Relaxed structures: F-43m InSb(110) on P2/c MgWO4(010)

3 cells of InSb(110) on 4 of MgWO4(010), with [1-10] along [100]; the film is strained by +1.1% and +0.1% in the plane and −0.3% along its normal. The learned potential PET-MAD placed the film on the substrate, for up to three pairs of terminations. DFT then relaxed up to 6 Å on each side of the interface, with the rest of the substrate held and the rest of the film rigid, and the same atoms of each slab alone.

The interface (30 In, 32 Mg, 128 O, 30 Sb and 32 W atoms), relaxed in r2SCAN+rVV10:
252
Lattice="4.658 0 0 0.1501 19.63 0 0 0 60.48" pbc="T T F"
O 3.467 2.796 7.654
O 1.235 4.578 7.65
O 3.505 7.704 7.654
O 1.273 9.485 7.65
O 3.542 12.611 7.654
O 1.31 14.393 7.65
O 3.58 17.519 7.654
O 1.348 19.3 7.65
Mg 4.661 1.234 8.199
Mg 4.698 6.141 8.199
Mg 4.736 11.049 8.199
Mg 4.773 15.957 8.199
W 2.349 3.686 8.713
W 2.386 8.594 8.713
W 2.424 13.501 8.713
W 2.462 18.409 8.713
O 3.353 0.274 9.233
O 1.312 2.193 9.234
O 3.391 5.181 9.233
O 1.349 7.1 9.234
O 3.428 10.089 9.233
O 1.387 12.008 9.234
O 3.466 14.996 9.233
O 1.424 16.915 9.234
O 3.372 2.739 10.416
O 1.337 4.63 10.413
O 3.409 7.646 10.416
O 1.375 9.537 10.413
O 3.446 12.553 10.416
O 1.412 14.445 10.413
O 3.484 17.461 10.416
O 1.45 19.352 10.413
W 2.339 1.23 10.884
W 2.376 6.137 10.884
W 2.414 11.044 10.884
W 2.451 15.952 10.884
Mg 0.028 3.682 11.676
Mg 0.066 8.589 11.676
Mg 0.103 13.497 11.676
Mg 0.141 18.404 11.676
O 3.526 0.475 11.986
O 1.146 1.978 11.984
O 3.563 5.383 11.986
O 1.184 6.886 11.984
O 3.601 10.29 11.986
O 1.221 11.793 11.984
O 3.638 15.198 11.986
O 1.259 16.701 11.984
O 3.554 2.936 13.345
O 1.161 4.426 13.345
O 3.591 7.843 13.345
O 1.198 9.333 13.345
O 3.629 12.751 13.345
O 1.236 14.241 13.345
O 3.666 17.658 13.345
O 1.273 19.148 13.345
Mg 0.009 1.227 13.622
Mg 0.047 6.134 13.622
Mg 0.084 11.042 13.622
Mg 0.122 15.949 13.622
W 2.357 3.681 14.454
W 2.395 8.588 14.454
W 2.432 13.496 14.454
W 2.47 18.403 14.454
O 3.345 0.318 14.881
O 1.331 2.136 14.881
O 3.383 5.225 14.881
O 1.369 7.044 14.881
O 3.42 10.133 14.881
O 1.407 11.951 14.881
O 3.458 15.04 14.881
O 1.444 16.859 14.881
O 3.364 2.771 16.092
O 1.35 4.59 16.092
O 3.401 7.679 16.092
O 1.388 9.497 16.092
O 3.439 12.586 16.092
O 1.425 14.405 16.092
O 3.477 17.494 16.092
O 1.463 19.312 16.092
W 2.338 1.227 16.519
W 2.376 6.134 16.519
W 2.413 11.042 16.519
W 2.451 15.949 16.519
Mg 0.028 3.681 17.351
Mg 0.066 8.588 17.351
Mg 0.103 13.496 17.351
Mg 0.141 18.403 17.351
O 3.535 0.482 17.628
O 1.142 1.972 17.628
O 3.572 5.389 17.628
O 1.179 6.88 17.628
O 3.61 10.297 17.628
O 1.217 11.787 17.628
O 3.647 15.204 17.628
O 1.254 16.695 17.628
O 3.554 2.936 18.996
O 1.161 4.426 18.996
O 3.591 7.843 18.996
O 1.198 9.333 18.996
O 3.629 12.751 18.996
O 1.236 14.241 18.996
O 3.666 17.658 18.996
O 1.273 19.148 18.996
Mg 0.009 1.227 19.273
Mg 0.047 6.134 19.273
Mg 0.084 11.042 19.273
Mg 0.122 15.949 19.273
W 2.357 3.681 20.105
W 2.395 8.588 20.105
W 2.432 13.496 20.105
W 2.47 18.403 20.105
O 3.345 0.318 20.532
O 1.331 2.136 20.532
O 3.383 5.225 20.532
O 1.369 7.044 20.532
O 3.42 10.133 20.532
O 1.407 11.951 20.532
O 3.458 15.04 20.532
O 1.444 16.859 20.532
O 3.364 2.771 21.743
O 1.35 4.59 21.743
O 3.401 7.679 21.743
O 1.388 9.497 21.743
O 3.439 12.586 21.743
O 1.425 14.405 21.743
O 3.477 17.494 21.743
O 1.463 19.312 21.743
W 2.338 1.227 22.171
W 2.376 6.134 22.171
W 2.413 11.042 22.171
W 2.451 15.949 22.171
Mg 0.028 3.681 23.002
Mg 0.066 8.588 23.002
Mg 0.103 13.496 23.002
Mg 0.141 18.403 23.002
O 3.535 0.482 23.28
O 1.142 1.972 23.28
O 3.572 5.389 23.28
O 1.179 6.88 23.28
O 3.61 10.297 23.28
O 1.217 11.787 23.28
O 3.647 15.204 23.28
O 1.254 16.695 23.28
O 3.571 7.83 24.639
O 1.2 9.336 24.636
O 3.64 12.753 24.634
O 1.264 14.255 24.635
O 3.53 2.929 24.672
O 1.149 4.414 24.668
O 3.67 17.671 24.674
O 1.287 19.15 24.676
Mg 4.684 6.119 24.948
Mg 0.092 11.049 24.936
Mg 0.143 15.964 24.95
Mg 4.659 1.22 24.964
W 2.388 8.586 25.739
W 2.448 13.505 25.737
W 2.342 3.671 25.778
W 2.476 18.407 25.785
O 3.34 0.309 26.244
O 1.307 2.152 26.237
O 3.34 5.212 26.213
O 1.325 7.08 26.205
O 3.434 10.098 26.189
O 1.428 11.979 26.183
O 3.508 15.01 26.207
O 1.477 16.869 26.219
O 3.346 2.759 27.445
O 1.269 4.65 27.418
O 3.382 7.645 27.381
O 1.366 9.559 27.368
O 3.504 12.521 27.362
O 1.46 14.426 27.378
O 3.531 17.452 27.435
O 1.442 19.333 27.449
W 2.312 1.231 27.93
W 2.307 6.155 27.885
W 2.441 11.043 27.863
W 2.513 15.929 27.903
Mg 4.711 8.601 28.404
Mg 0.13 13.502 28.42
Mg 4.662 3.689 28.557
Mg 0.153 18.383 28.583
O 3.435 5.295 28.946
O 1.34 11.95 28.926
O 3.439 0.384 29.013
O 1.192 2.087 29.015
O 1.231 7.059 28.994
O 3.528 10.147 28.953
O 3.602 15.032 28.995
O 1.364 16.754 28.959
Sb 0.237 5.027 31.65
Sb 0.134 11.606 31.697
Sb 0.181 18.31 31.7
In 2.561 6.446 32.341
In 2.369 0.092 32.362
In 2.465 12.985 32.476
In 0.216 16.818 34.126
In 0.135 3.74 34.163
Sb 2.472 8.579 34.191
In 0.134 10.235 34.169
Sb 2.537 15.186 34.217
Sb 2.452 2.127 34.268
In 2.416 0.397 36.507
Sb 0.131 5.317 36.508
In 2.466 6.941 36.507
Sb 0.181 11.86 36.508
In 2.516 13.484 36.507
Sb 0.231 18.404 36.508
Sb 2.435 2.045 38.808
In 0.112 3.669 38.808
Sb 2.485 8.589 38.808
In 0.162 10.212 38.808
Sb 2.535 15.132 38.808
In 0.212 16.756 38.808
In 2.416 0.397 41.108
Sb 0.131 5.317 41.109
In 2.466 6.941 41.108
Sb 0.181 11.86 41.109
In 2.516 13.484 41.108
Sb 0.231 18.404 41.109
Sb 2.435 2.045 43.409
In 0.112 3.669 43.409
Sb 2.485 8.589 43.409
In 0.162 10.212 43.409
Sb 2.535 15.132 43.409
In 0.212 16.756 43.409
In 2.416 0.397 45.709
Sb 0.131 5.317 45.71
In 2.466 6.941 45.709
Sb 0.181 11.86 45.71
In 2.516 13.484 45.709
Sb 0.231 18.404 45.71
Sb 2.435 2.045 48.01
In 0.112 3.669 48.01
Sb 2.485 8.589 48.01
In 0.162 10.212 48.01
Sb 2.535 15.132 48.01
In 0.212 16.756 48.01
Sb 0.136 5.365 50.28
Sb 0.186 11.908 50.28
Sb 0.236 18.451 50.28
In 2.422 0.448 50.368
In 2.472 6.991 50.368
In 2.522 13.535 50.368
In 0.104 3.196 52.041
In 0.154 9.739 52.041
In 0.204 16.282 52.041
Sb 2.432 1.845 52.856
Sb 2.482 8.389 52.856
Sb 2.532 14.932 52.856

The strained slab of F-43m InSb(110) alone (30 In and 30 Sb atoms), relaxed in r2SCAN+rVV10:
60
Lattice="4.658 0 0 0.1501 19.63 0 0 0 34.56" pbc="T T F"
Sb 0.127 5.094 6.665
Sb 0.177 11.637 6.666
Sb 0.227 18.181 6.665
In 2.457 6.454 7.486
In 2.507 12.997 7.487
In 2.557 19.541 7.486
In 0.11 3.716 9.155
In 0.16 10.259 9.156
In 0.21 16.802 9.156
Sb 2.435 2.08 9.259
Sb 2.485 8.623 9.259
Sb 2.535 15.167 9.259
In 2.414 0.381 11.528
Sb 0.129 5.301 11.529
In 2.464 6.924 11.528
Sb 0.178 11.844 11.529
In 2.514 13.467 11.528
Sb 0.229 18.387 11.529
Sb 2.433 2.029 13.829
In 0.11 3.652 13.829
Sb 2.482 8.572 13.829
In 0.16 10.196 13.829
Sb 2.533 15.116 13.829
In 0.21 16.739 13.829
In 2.414 0.381 16.129
Sb 0.129 5.301 16.13
In 2.464 6.924 16.129
Sb 0.178 11.844 16.13
In 2.514 13.467 16.129
Sb 0.229 18.387 16.13
Sb 2.433 2.029 18.43
In 0.11 3.652 18.43
Sb 2.482 8.572 18.43
In 0.16 10.196 18.43
Sb 2.533 15.116 18.43
In 0.21 16.739 18.43
In 2.414 0.381 20.73
Sb 0.129 5.301 20.731
In 2.464 6.924 20.73
Sb 0.178 11.844 20.731
In 2.514 13.467 20.73
Sb 0.229 18.387 20.731
Sb 2.433 2.029 23.031
In 0.11 3.652 23.031
Sb 2.482 8.572 23.031
In 0.16 10.196 23.031
Sb 2.533 15.116 23.031
In 0.21 16.739 23.031
Sb 0.134 5.348 25.301
Sb 0.184 11.892 25.301
Sb 0.234 18.435 25.301
In 2.42 0.432 25.389
In 2.47 6.975 25.389
In 2.52 13.518 25.389
In 0.101 3.179 27.062
In 0.152 9.723 27.062
In 0.202 16.266 27.062
Sb 2.429 1.829 27.877
Sb 2.479 8.372 27.877
Sb 2.53 14.916 27.877
